Relaxed surfaces of CdP2 (Pna21)

Miller indices refer to the conventional cell with roughly a = 9.9 Å, b = 5.4 Å, c = 5.2 Å. A slab's termination, or an adsorbate's site, needn't be the most stable one. Unless it was free, the lattice is the bulk crystal's, which may come from another functional.

A (111) slab (12 Cd and 24 P atoms), relaxed in r2SCAN+rVV10 with the first 12 atoms held:
36
Lattice="7.4836 0 0 3.5752 10.5864 0 0 0 23.3545" pbc="T T F"
Cd 6.923 7.505 10.687
P 4.998 5.789 10.762
P 8.915 5.851 10.964
P 4.75 1.649 11.263
Cd 2.187 1.943 11.398
Cd 3.181 9.305 11.367
P 3.255 6.787 11.674
Cd 5.929 3.744 12.077
P 8.492 4.054 12.171
P 6.997 9.192 12.582
P 8.74 10.544 12.556
P 5.173 10.363 12.667
P 8.533 7.002 7.071
P 5.072 7.022 7.289
P 0.98 2.847 7.546
Cd 3.004 8.374 7.82
P 6.896 7.874 8.125
Cd 6.179 3.476 8.294
Cd 1.953 4.993 8.547
Cd 6.781 10.335 8.456
P 4.579 5.364 8.65
P 1.273 1.301 9.011
P 5.211 1.165 9.141
P 10.586 10.542 9.104
Cd 3.45 5.96 14.181
P 8.888 4.41 14.284
P 5.443 4.364 14.518
P 1.147 0.336 14.756
Cd 7.039 7.783 14.8
Cd 6.062 0.829 14.932
Cd 2.701 2.268 15.188
P 7.221 5.308 15.366
P 3.282 8.02 15.729
P 5.1 9.129 15.932
P 9.035 9.062 15.873
P 4.971 2.845 15.992
